Relaxed structures: In0.25Ga0.75As/GaAs0.6875Sb0.3125 on GaAs0.6875Sb0.3125(001)

Each layer is strained to the substrate's lattice, and an alloy is one quasirandom cell.

Bulk In0.25Ga0.75As, strained in its (001) plane (16 As, 12 Ga and 4 In atoms), relaxed in r2SCAN+rVV10:
32
Lattice="8.1939 0 0 0 8.1939 0 0 0 11.4597" pbc="T T T"
Ga 4.146 4.112 0.689
Ga 8.139 4.117 0.682
Ga 4.158 8.177 0.696
In 8.142 8.173 0.692
As 2.043 4.098 1.971
As 2.148 0 2.057
As 6.143 4.113 2.175
As 6.056 8.185 2.26
In 2.061 2.071 3.602
Ga 6.127 2.067 3.619
In 2.062 6.124 3.601
Ga 6.128 6.132 3.614
As 8.103 2.049 5.096
As 4.183 2.06 5.121
As 4.198 6.133 5.098
As 8.09 6.145 5.072
Ga 4.143 4.111 6.473
Ga 8.14 4.112 6.47
Ga 4.145 8.178 6.478
Ga 8.143 8.179 6.473
As 2.057 4.184 7.773
As 2.048 8.104 7.798
As 6.145 0.001 7.929
As 6.129 4.096 7.904
In 2.07 2.062 9.288
Ga 6.13 2.065 9.295
Ga 2.068 6.127 9.273
Ga 6.134 6.13 9.289
As 8.186 6.055 10.633
As 8.091 2.141 10.719
As 4.117 6.145 10.716
As 4.207 2.046 10.8

A superlattice of the two layers (42 As, 41 Ga, 7 In and 6 Sb atoms), relaxed in r2SCAN:
96
Lattice="8.1939 0 0 0 8.1939 0 0 0 34.574" pbc="T T T"
In 8.147 0.001 0.647
Ga 4.144 8.187 0.64
Ga 4.112 4.102 0.687
Ga 8.17 4.093 0.693
As 2.045 4.099 2.004
As 2.147 8.19 2.027
As 6.139 4.091 2.145
As 6.05 0.005 2.209
In 2.063 2.053 3.597
Ga 6.12 2.06 3.606
In 2.061 6.139 3.602
Ga 6.125 6.132 3.568
As 8.099 2.043 5.082
As 4.184 2.053 5.114
As 4.207 6.136 5.079
As 8.078 6.148 5.052
Ga 4.145 4.112 6.461
Ga 8.139 4.112 6.453
Ga 4.149 8.173 6.469
Ga 8.139 8.176 6.461
As 2.056 4.183 7.766
As 2.046 8.103 7.787
As 6.146 0 7.918
As 6.131 4.096 7.897
In 2.07 2.058 9.287
Ga 6.132 2.059 9.288
Ga 2.066 6.129 9.266
Ga 6.135 6.134 9.28
As 8.182 6.064 10.63
As 8.086 2.13 10.72
As 4.119 6.15 10.706
As 4.212 2.038 10.799
Ga 4.157 4.115 12.131
Ga 8.126 4.119 12.125
Ga 4.158 8.171 12.168
In 8.14 8.17 12.174
As 2.043 4.099 13.38
As 2.152 8.19 13.539
As 6.14 4.121 13.64
As 6.052 8.176 13.751
In 2.068 2.107 15.037
In 2.064 6.085 15.044
Ga 6.122 2.077 15.089
Ga 6.123 6.12 15.121
As 8.119 2.078 16.54
As 4.17 2.096 16.581
As 4.162 6.098 16.59
As 8.123 6.118 16.551
Ga 0.041 0.001 17.876
Ga 4.049 0.001 17.884
Ga 4.126 4.097 18.026
Ga 8.159 4.098 17.987
As 2.046 0 19.298
As 2.04 4.099 19.363
As 6.15 4.1 19.445
Sb 6.143 8.189 19.417
Ga 2.044 2.028 20.731
Ga 2.052 6.168 20.744
Ga 6.147 2.131 20.888
Ga 6.139 6.061 20.907
As 0.043 2.047 22.19
As 4.051 2.049 22.19
As 0.045 6.15 22.197
As 4.051 6.148 22.234
Ga 0.104 4.096 23.546
Ga 0.014 0.004 23.597
Ga 4.084 0.028 23.63
Ga 3.987 4.074 23.581
As 2.029 0.021 25.023
As 6.168 0.032 25.014
As 2.026 4.075 25.028
Sb 6.161 4.083 25.039
Ga 2.042 6.137 26.359
Ga 1.971 2.055 26.455
Ga 6.15 6.263 26.469
Ga 6.251 1.95 26.564
As 0.053 2.042 28.011
Sb 4.071 2.027 28.003
Sb 0.04 6.158 28.004
Sb 4.056 6.161 27.995
Ga 0.127 0.094 29.502
Ga 0.012 4.013 29.52
Ga 4.095 4.092 29.572
Ga 3.957 8.192 29.594
As 6.146 4.074 30.929
Sb 6.161 0.014 30.971
As 2.056 4.078 30.959
As 2.02 0.019 31.067
Ga 2.068 2.091 32.433
Ga 6.128 2.155 32.441
Ga 6.152 6.031 32.404
Ga 2.043 6.103 32.4
As 8.183 2.168 33.773
As 8.181 6.024 33.773
As 4.115 6.117 33.813
As 4.112 2.075 33.853
